Relaxed surfaces of NiLaSrO4 (Cmcm)

Miller indices refer to the conventional cell with roughly a = 5.4 Å, b = 12.4 Å, c = 5.4 Å. A slab's termination, or an adsorbate's site, needn't be the most stable one. Unless it was free, the lattice is the bulk crystal's, which may come from another functional.

A (010) slab (8 La, 8 Ni, 32 O and 8 Sr atoms), relaxed in RPBE:
56
Lattice="5.525 0 0 0 11.0204 0 0 0 26.1267" pbc="T T F"
O 4.144 0.071 7.936
O 1.381 2.5 7.882
O 4.144 5.581 7.936
O 1.381 8.01 7.882
Sr 4.144 2.736 8.119
Sr 4.144 8.246 8.119
La 1.381 0.12 8.312
La 1.381 5.631 8.312
O 0.009 4.135 9.827
O 2.754 4.135 9.827
O 0.009 9.645 9.827
O 2.754 9.645 9.827
Ni 1.381 2.736 9.902
Ni 4.144 5.487 9.908
Ni 1.381 8.246 9.902
Ni 4.144 10.998 9.908
O 2.772 1.352 10.008
O 5.515 1.352 10.008
O 2.772 6.862 10.008
O 5.515 6.862 10.008
La 4.144 2.81 11.63
La 4.144 8.32 11.63
Sr 1.381 5.482 11.749
Sr 1.381 10.992 11.749
O 4.144 5.342 11.909
O 4.144 10.852 11.909
O 1.381 2.824 12.107
O 1.381 8.334 12.107
O 4.144 2.686 14.019
O 4.144 8.196 14.019
O 1.381 0.168 14.218
O 1.381 5.678 14.218
Sr 4.144 0.028 14.378
Sr 4.144 5.539 14.378
La 1.381 2.7 14.497
La 1.381 8.211 14.497
O 0.01 4.158 16.118
O 2.753 4.158 16.118
O 0.01 9.669 16.118
O 2.753 9.669 16.118
Ni 1.381 0.023 16.219
Ni 4.144 2.774 16.224
Ni 1.381 5.533 16.219
Ni 4.144 8.284 16.224
O 2.771 1.376 16.3
O 5.517 1.376 16.3
O 2.771 6.886 16.3
O 5.517 6.886 16.3
La 4.144 5.39 17.815
La 4.144 10.9 17.815
Sr 1.381 2.774 18.007
Sr 1.381 8.284 18.007
O 4.144 3.01 18.245
O 1.381 5.439 18.191
O 4.144 8.52 18.245
O 1.381 10.949 18.191

A (010) slab with H added as an adsorbate (1 H, 8 La, 8 Ni, 32 O and 8 Sr atoms, net moment 0.8 μB), relaxed in RPBE with the first 36 atoms held:
57
Lattice="5.525 0 0 0 11.0204 0 0 0 26.1267" pbc="T T F"
O 1.381 2.5 6.632
O 1.381 8.01 6.632
O 4.144 0.071 6.686
O 4.144 5.581 6.686
Sr 4.144 2.736 6.869
Sr 4.144 8.246 6.869
La 1.381 0.12 7.062
La 1.381 5.631 7.062
O 0.009 4.135 8.577
O 2.754 4.135 8.577
O 0.009 9.645 8.577
O 2.754 9.645 8.577
Ni 1.381 2.736 8.652
Ni 4.144 5.487 8.658
Ni 1.381 8.246 8.652
Ni 4.144 10.998 8.658
O 2.772 1.352 8.758
O 5.515 1.352 8.758
O 2.772 6.862 8.758
O 5.515 6.862 8.758
La 4.144 2.81 10.38
La 4.144 8.32 10.38
Sr 1.381 5.482 10.499
Sr 1.381 10.992 10.499
O 4.144 5.342 10.659
O 4.144 10.852 10.659
O 1.381 2.824 10.857
O 1.381 8.334 10.857
O 4.144 2.686 12.769
O 4.144 8.196 12.769
O 1.381 0.168 12.968
O 1.381 5.678 12.968
Sr 4.144 0.028 13.128
Sr 4.144 5.539 13.128
La 1.381 2.7 13.247
La 1.381 8.211 13.247
Ni 4.152 2.741 14.778
O 5.513 6.883 14.948
Ni 4.139 8.26 14.897
O 2.778 9.669 14.853
O 5.523 9.66 14.912
Ni 1.383 0.036 15.001
O 0.009 4.092 14.976
O 2.813 4.152 15.033
Ni 1.373 5.527 14.958
O 2.745 6.893 15.014
O 2.777 1.445 15.149
O 5.458 1.391 15.241
La 4.203 5.623 16.602
La 4.059 10.77 16.571
Sr 1.362 8.255 16.74
Sr 1.422 2.892 16.824
O 1.242 5.548 16.947
O 4.142 8.308 16.998
O 1.527 10.883 16.975
O 4.014 3.357 17.875
H 4.062 3.342 18.846

A (010) slab (8 La, 8 Ni, 32 O and 8 Sr atoms), relaxed in RPBE with the first 36 atoms held:
56
Lattice="5.525 0 0 0 11.0204 0 0 0 26.1267" pbc="T T F"
O 1.381 2.5 6.632
O 1.381 8.01 6.632
O 4.144 0.071 6.686
O 4.144 5.581 6.686
Sr 4.144 2.736 6.869
Sr 4.144 8.246 6.869
La 1.381 0.12 7.062
La 1.381 5.631 7.062
O 0.009 4.135 8.577
O 2.754 4.135 8.577
O 0.009 9.645 8.577
O 2.754 9.645 8.577
Ni 1.381 2.736 8.652
Ni 4.144 5.487 8.658
Ni 1.381 8.246 8.652
Ni 4.144 10.998 8.658
O 2.772 1.352 8.758
O 5.515 1.352 8.758
O 2.772 6.862 8.758
O 5.515 6.862 8.758
La 4.144 2.81 10.38
La 4.144 8.32 10.38
Sr 1.381 5.482 10.499
Sr 1.381 10.992 10.499
O 4.144 5.342 10.659
O 4.144 10.852 10.659
O 1.381 2.824 10.857
O 1.381 8.334 10.857
O 4.144 2.686 12.769
O 4.144 8.196 12.769
O 1.381 0.168 12.968
O 1.381 5.678 12.968
Sr 4.144 0.028 13.128
Sr 4.144 5.539 13.128
La 1.381 2.7 13.247
La 1.381 8.211 13.247
O 0.024 4.145 14.883
O 2.764 4.165 14.852
O 0.026 9.653 14.888
O 2.765 9.675 14.851
Ni 1.386 0.017 14.969
O 2.754 1.39 15.032
Ni 4.148 2.77 14.98
Ni 1.385 5.528 14.967
O 2.752 6.898 15.026
Ni 4.148 8.275 14.975
O 5.502 1.347 15.086
O 5.505 6.861 15.068
La 4.084 5.389 16.573
La 4.082 10.886 16.571
Sr 1.368 2.769 16.767
Sr 1.368 8.273 16.761
O 1.466 5.434 16.944
O 1.477 10.936 16.945
O 4.127 3.014 17.004
O 4.128 8.499 16.999

A (010) slab with OH added as an adsorbate (1 H, 8 La, 8 Ni, 33 O and 8 Sr atoms, net moment 0.3 μB), relaxed in RPBE with the first 36 atoms held:
58
Lattice="5.525 0 0 0 11.0204 0 0 0 26.1267" pbc="T T F"
O 1.381 2.5 6.632
O 1.381 8.01 6.632
O 4.144 0.071 6.686
O 4.144 5.581 6.686
Sr 4.144 2.736 6.869
Sr 4.144 8.246 6.869
La 1.381 0.12 7.062
La 1.381 5.631 7.062
O 0.009 4.135 8.577
O 2.754 4.135 8.577
O 0.009 9.645 8.577
O 2.754 9.645 8.577
Ni 1.381 2.736 8.652
Ni 4.144 5.487 8.658
Ni 1.381 8.246 8.652
Ni 4.144 10.998 8.658
O 2.772 1.352 8.758
O 5.515 1.352 8.758
O 2.772 6.862 8.758
O 5.515 6.862 8.758
La 4.144 2.81 10.38
La 4.144 8.32 10.38
Sr 1.381 5.482 10.499
Sr 1.381 10.992 10.499
O 4.144 5.342 10.659
O 4.144 10.852 10.659
O 1.381 2.824 10.857
O 1.381 8.334 10.857
O 4.144 2.686 12.769
O 4.144 8.196 12.769
O 1.381 0.168 12.968
O 1.381 5.678 12.968
Sr 4.144 0.028 13.128
Sr 4.144 5.539 13.128
La 1.381 2.7 13.247
La 1.381 8.211 13.247
O 2.791 4.168 14.812
O 0.031 9.609 14.839
O 2.749 9.626 14.821
Ni 1.385 0.016 14.949
Ni 4.144 2.78 14.939
O 5.522 4.144 14.854
Ni 1.386 5.528 14.949
O 2.743 1.442 15.018
O 5.503 1.403 15.038
O 2.781 6.906 14.989
O 5.487 6.874 15.034
Ni 4.145 8.295 14.953
La 4.075 5.451 16.542
Sr 1.369 8.322 16.747
Sr 1.358 2.722 16.788
O 4.128 3.004 16.848
O 1.419 10.944 16.84
La 4.111 10.973 16.768
O 1.479 5.438 16.899
O 4.13 8.38 16.863
O 4.168 0.203 18.963
H 4.196 0.262 19.925

A (010) slab with OH added as an adsorbate (1 H, 8 La, 8 Ni, 33 O and 8 Sr atoms, net moment 0.3 μB), relaxed in RPBE with the first 36 atoms held:
58
Lattice="5.525 0 0 0 11.0204 0 0 0 26.1267" pbc="T T F"
O 1.381 2.5 6.632
O 1.381 8.01 6.632
O 4.144 0.071 6.686
O 4.144 5.581 6.686
Sr 4.144 2.736 6.869
Sr 4.144 8.246 6.869
La 1.381 0.12 7.062
La 1.381 5.631 7.062
O 0.009 4.135 8.577
O 2.754 4.135 8.577
O 0.009 9.645 8.577
O 2.754 9.645 8.577
Ni 1.381 2.736 8.652
Ni 4.144 5.487 8.658
Ni 1.381 8.246 8.652
Ni 4.144 10.998 8.658
O 2.772 1.352 8.758
O 5.515 1.352 8.758
O 2.772 6.862 8.758
O 5.515 6.862 8.758
La 4.144 2.81 10.38
La 4.144 8.32 10.38
Sr 1.381 5.482 10.499
Sr 1.381 10.992 10.499
O 4.144 5.342 10.659
O 4.144 10.852 10.659
O 1.381 2.824 10.857
O 1.381 8.334 10.857
O 4.144 2.686 12.769
O 4.144 8.196 12.769
O 1.381 0.168 12.968
O 1.381 5.678 12.968
Sr 4.144 0.028 13.128
Sr 4.144 5.539 13.128
La 1.381 2.7 13.247
La 1.381 8.211 13.247
O 2.759 4.125 14.733
O 2.828 9.723 14.74
O 0.044 4.106 14.898
Ni 1.436 5.505 14.936
Ni 4.113 8.295 14.931
O 0.036 9.62 14.871
Ni 1.376 -0.001 14.961
O 5.478 1.326 15.044
O 2.747 1.405 15.009
Ni 4.148 2.784 14.967
O 2.698 6.971 14.998
O 5.444 6.847 15.092
La 4.022 10.926 16.55
Sr 1.369 2.776 16.745
La 4.127 5.471 16.728
O 1.635 5.37 16.828
O 4.027 8.547 16.823
O 4.123 2.91 16.893
Sr 1.189 8.074 16.937
O 1.484 10.933 16.91
O 5.146 6.457 18.631
H 4.608 6.968 19.255
